Relaxed structures from a DFT study of CHC(O)O adsorbed on Cu(111)

They can include metastable forms and reference structures, such as a clean host or a free molecule. Learned potentials proposed many of the starting structures, and made any amorphous part.

A slab (C2Cu64HO2), relaxed in rev-vdW-DF2 with the first 32 atoms held:
69
Lattice="10.2041 0 0 -5.102 8.837 0 0 0 22.5" pbc="T T F"
Cu 1.276 0.736 6
Cu 3.826 0.736 6
Cu 6.378 0.736 6
Cu 8.929 0.736 6
Cu 0 2.946 6
Cu 2.551 2.946 6
Cu 5.102 2.946 6
Cu 7.653 2.946 6
Cu -1.276 5.155 6
Cu 1.275 5.155 6
Cu 3.826 5.155 6
Cu 6.378 5.155 6
Cu -2.551 7.364 6
Cu 0 7.364 6
Cu 2.551 7.364 6
Cu 5.102 7.364 6
Cu 0 0 8.083
Cu 2.551 0 8.083
Cu 5.102 0 8.083
Cu 7.653 0 8.083
Cu -1.276 2.209 8.083
Cu 1.275 2.209 8.083
Cu 3.826 2.209 8.083
Cu 6.378 2.209 8.083
Cu -2.551 4.418 8.083
Cu 0 4.418 8.083
Cu 2.551 4.418 8.083
Cu 5.102 4.418 8.083
Cu -3.827 6.628 8.083
Cu -1.276 6.628 8.083
Cu 1.276 6.628 8.083
Cu 3.826 6.628 8.083
Cu -0.033 1.483 10.134
Cu 2.525 1.486 10.142
Cu 5.089 1.49 10.133
Cu 7.624 1.478 10.133
Cu 1.248 3.694 10.144
Cu 3.809 3.695 10.148
Cu 2.53 5.906 10.141
Cu -3.855 8.118 10.128
Cu -1.309 3.711 10.164
Cu 6.349 3.717 10.174
Cu -2.575 5.906 10.158
Cu -0.033 5.912 10.17
Cu 5.091 5.907 10.162
Cu -1.302 8.114 10.164
Cu 1.224 8.101 10.18
Cu 3.82 8.098 10.169
Cu 6.345 0.749 12.208
Cu 8.888 0.747 12.204
Cu 1.234 0.805 12.195
Cu 3.806 0.808 12.181
Cu -0.025 2.939 12.194
Cu 7.61 2.92 12.197
Cu 2.522 2.968 12.216
Cu 5.065 2.954 12.206
Cu -1.294 5.075 12.222
Cu 1.278 5.156 12.179
Cu 3.781 5.157 12.188
Cu 2.529 7.376 12.2
Cu -2.636 7.505 12.171
Cu 6.323 5.119 12.311
Cu -0.029 7.411 12.305
Cu 5.095 7.396 12.289
O -1.242 6.4 13.696
C -3.677 6.541 13.667
C -2.395 6.609 14.436
H 5.7 6.777 14.363
O -2.329 6.855 15.622

A slab (C2Cu64HO2), relaxed in rev-vdW-DF2 with the first 32 atoms held:
69
Lattice="10.2041 0 0 -5.102 8.837 0 0 0 22.5" pbc="T T F"
Cu 1.276 0.736 6
Cu 3.826 0.736 6
Cu 6.378 0.736 6
Cu 8.929 0.736 6
Cu 0 2.946 6
Cu 2.551 2.946 6
Cu 5.102 2.946 6
Cu 7.653 2.946 6
Cu -1.276 5.155 6
Cu 1.275 5.155 6
Cu 3.826 5.155 6
Cu 6.378 5.155 6
Cu -2.551 7.364 6
Cu 0 7.364 6
Cu 2.551 7.364 6
Cu 5.102 7.364 6
Cu 0 0 8.083
Cu 2.551 0 8.083
Cu 5.102 0 8.083
Cu 7.653 0 8.083
Cu -1.276 2.209 8.083
Cu 1.275 2.209 8.083
Cu 3.826 2.209 8.083
Cu 6.378 2.209 8.083
Cu -2.551 4.418 8.083
Cu 0 4.418 8.083
Cu 2.551 4.418 8.083
Cu 5.102 4.418 8.083
Cu -3.827 6.628 8.083
Cu -1.276 6.628 8.083
Cu 1.276 6.628 8.083
Cu 3.826 6.628 8.083
Cu -0.025 1.483 10.15
Cu 2.522 1.481 10.145
Cu 1.247 3.694 10.145
Cu 6.34 3.688 10.136
Cu -2.568 5.92 10.128
Cu -0.025 5.91 10.135
Cu -1.296 8.126 10.132
Cu 1.252 8.125 10.13
Cu 5.065 1.503 10.159
Cu 7.624 1.503 10.167
Cu -1.312 3.693 10.159
Cu 3.808 3.698 10.179
Cu 2.543 5.894 10.153
Cu 5.088 5.896 10.171
Cu -3.87 8.098 10.184
Cu 3.819 8.097 10.174
Cu 1.233 0.746 12.216
Cu 6.337 0.735 12.19
Cu 3.783 0.753 12.2
Cu 8.891 0.758 12.203
Cu 2.489 2.935 12.198
Cu -0.04 2.95 12.209
Cu -1.251 5.193 12.205
Cu 1.224 5.164 12.19
Cu 3.719 5.151 12.23
Cu 6.494 5.17 12.163
Cu -2.541 7.408 12.185
Cu -0.031 7.392 12.201
Cu 2.482 7.404 12.176
Cu 5.044 2.925 12.316
Cu 7.611 2.986 12.283
Cu 5.1 7.37 12.322
C 6.112 3.867 13.681
O 4.729 5.892 13.76
H 6.732 3.267 14.369
C 5.543 5.02 14.452
O 5.787 5.212 15.626

A slab (C2Cu64HO2), relaxed in rev-vdW-DF2 with the first 32 atoms held:
69
Lattice="10.2041 0 0 -5.102 8.837 0 0 0 22.5" pbc="T T F"
Cu 1.276 0.736 6
Cu 3.826 0.736 6
Cu 6.378 0.736 6
Cu 8.929 0.736 6
Cu 0 2.946 6
Cu 2.551 2.946 6
Cu 5.102 2.946 6
Cu 7.653 2.946 6
Cu -1.276 5.155 6
Cu 1.275 5.155 6
Cu 3.826 5.155 6
Cu 6.378 5.155 6
Cu -2.551 7.364 6
Cu 0 7.364 6
Cu 2.551 7.364 6
Cu 5.102 7.364 6
Cu 0 0 8.083
Cu 2.551 0 8.083
Cu 5.102 0 8.083
Cu 7.653 0 8.083
Cu -1.276 2.209 8.083
Cu 1.275 2.209 8.083
Cu 3.826 2.209 8.083
Cu 6.378 2.209 8.083
Cu -2.551 4.418 8.083
Cu 0 4.418 8.083
Cu 2.551 4.418 8.083
Cu 5.102 4.418 8.083
Cu -3.827 6.628 8.083
Cu -1.276 6.628 8.083
Cu 1.276 6.628 8.083
Cu 3.826 6.628 8.083
Cu -0.022 1.491 10.145
Cu 5.066 1.479 10.132
Cu 7.625 1.485 10.142
Cu -1.297 3.704 10.146
Cu 3.801 3.695 10.128
Cu 6.352 3.697 10.139
Cu -2.571 5.918 10.133
Cu -1.315 8.121 10.132
Cu 2.518 1.513 10.169
Cu 1.256 3.705 10.169
Cu -0.003 5.896 10.169
Cu 2.525 5.905 10.166
Cu 5.067 5.91 10.165
Cu -3.882 8.105 10.175
Cu 1.262 8.104 10.161
Cu 3.805 8.106 10.174
Cu 1.243 0.77 12.199
Cu 3.781 0.761 12.201
Cu 6.328 0.774 12.195
Cu 8.9 0.791 12.186
Cu 5.106 2.932 12.184
Cu -0.057 2.96 12.195
Cu 7.627 2.964 12.213
Cu 3.86 5.071 12.182
Cu -1.319 5.179 12.204
Cu 6.392 5.159 12.175
Cu -2.59 7.388 12.209
Cu -0.077 7.404 12.195
Cu 2.443 7.45 12.227
Cu 2.541 2.976 12.291
Cu 1.183 5.18 12.314
Cu 5.097 7.384 12.306
C 2.5 4.631 13.682
O 3.616 6.787 13.692
H 2.27 3.796 14.369
C 3.199 5.702 14.45
O 3.432 5.654 15.639

A slab (C2Cu64HO2), relaxed in rev-vdW-DF2 with the first 32 atoms held:
69
Lattice="10.2041 0 0 -5.102 8.837 0 0 0 22.5" pbc="T T F"
Cu 1.276 0.736 6
Cu 3.826 0.736 6
Cu 6.378 0.736 6
Cu 8.929 0.736 6
Cu 0 2.946 6
Cu 2.551 2.946 6
Cu 5.102 2.946 6
Cu 7.653 2.946 6
Cu -1.276 5.155 6
Cu 1.275 5.155 6
Cu 3.826 5.155 6
Cu 6.378 5.155 6
Cu -2.551 7.364 6
Cu 0 7.364 6
Cu 2.551 7.364 6
Cu 5.102 7.364 6
Cu 0 0 8.083
Cu 2.551 0 8.083
Cu 5.102 0 8.083
Cu 7.653 0 8.083
Cu -1.276 2.209 8.083
Cu 1.275 2.209 8.083
Cu 3.826 2.209 8.083
Cu 6.378 2.209 8.083
Cu -2.551 4.418 8.083
Cu 0 4.418 8.083
Cu 2.551 4.418 8.083
Cu 5.102 4.418 8.083
Cu -3.827 6.628 8.083
Cu -1.276 6.628 8.083
Cu 1.276 6.628 8.083
Cu 3.826 6.628 8.083
Cu 5.069 1.487 10.145
Cu 7.633 1.486 10.147
Cu 6.351 3.699 10.141
Cu 2.526 5.907 10.137
Cu -3.851 8.106 10.128
Cu -1.312 8.117 10.135
Cu 1.254 8.113 10.143
Cu 3.811 8.113 10.133
Cu -0.023 1.503 10.165
Cu 2.519 1.507 10.171
Cu -1.29 3.703 10.169
Cu 1.253 3.696 10.166
Cu 3.793 3.698 10.155
Cu -2.556 5.893 10.173
Cu -0.017 5.897 10.166
Cu 5.057 5.896 10.167
Cu 1.247 0.71 12.195
Cu 3.794 0.746 12.206
Cu 8.889 0.729 12.194
Cu 6.343 0.759 12.213
Cu -0.054 2.863 12.229
Cu 5.089 2.95 12.188
Cu 7.592 2.95 12.181
Cu 6.33 5.17 12.198
Cu 1.293 5.291 12.201
Cu -2.591 7.381 12.21
Cu -0.045 7.435 12.179
Cu 2.53 7.432 12.193
Cu 5.071 7.377 12.201
Cu 2.551 2.908 12.298
Cu -1.324 5.207 12.292
Cu 3.769 5.192 12.277
O -0.019 4.218 13.676
C 2.406 4.319 13.676
C 1.131 4.353 14.448
H 3.242 4.534 14.367
O 1.054 4.511 15.647

A slab (C2Cu64HO2), relaxed in rev-vdW-DF2 with the first 32 atoms held:
69
Lattice="10.2041 0 0 -5.102 8.837 0 0 0 22.5" pbc="T T F"
Cu 1.276 0.736 6
Cu 3.826 0.736 6
Cu 6.378 0.736 6
Cu 8.929 0.736 6
Cu 0 2.946 6
Cu 2.551 2.946 6
Cu 5.102 2.946 6
Cu 7.653 2.946 6
Cu -1.276 5.155 6
Cu 1.275 5.155 6
Cu 3.826 5.155 6
Cu 6.378 5.155 6
Cu -2.551 7.364 6
Cu 0 7.364 6
Cu 2.551 7.364 6
Cu 5.102 7.364 6
Cu 0 0 8.083
Cu 2.551 0 8.083
Cu 5.102 0 8.083
Cu 7.653 0 8.083
Cu -1.276 2.209 8.083
Cu 1.275 2.209 8.083
Cu 3.826 2.209 8.083
Cu 6.378 2.209 8.083
Cu -2.551 4.418 8.083
Cu 0 4.418 8.083
Cu 2.551 4.418 8.083
Cu 5.102 4.418 8.083
Cu -3.827 6.628 8.083
Cu -1.276 6.628 8.083
Cu 1.276 6.628 8.083
Cu 3.826 6.628 8.083
Cu 5.079 1.5 10.141
Cu -1.317 3.692 10.15
Cu 1.254 3.69 10.131
Cu -2.576 5.912 10.142
Cu -0.025 5.908 10.135
Cu 2.528 5.895 10.133
Cu 5.075 5.912 10.145
Cu -3.851 8.117 10.148
Cu 1.255 8.109 10.132
Cu -0.048 1.485 10.172
Cu 2.544 1.482 10.166
Cu 7.615 1.485 10.17
Cu 3.825 3.692 10.16
Cu 6.355 3.696 10.179
Cu -1.3 8.124 10.159
Cu 3.798 8.139 10.179
Cu 6.272 0.643 12.176
Cu 1.251 0.758 12.2
Cu 0.001 2.985 12.177
Cu 2.501 2.981 12.194
Cu 7.654 3.045 12.23
Cu -1.307 5.199 12.186
Cu 1.246 5.17 12.199
Cu 3.799 5.181 12.203
Cu 6.339 5.216 12.199
Cu -0.047 7.33 12.207
Cu 2.519 7.336 12.182
Cu -2.589 7.396 12.207
Cu 5.069 7.396 12.218
Cu 3.812 0.744 12.289
Cu 8.875 0.737 12.308
Cu 5.052 3.004 12.309
C 5.293 1.611 13.687
O 7.73 1.786 13.753
H 4.457 1.381 14.372
C 6.571 1.55 14.463
O 6.617 1.291 15.648
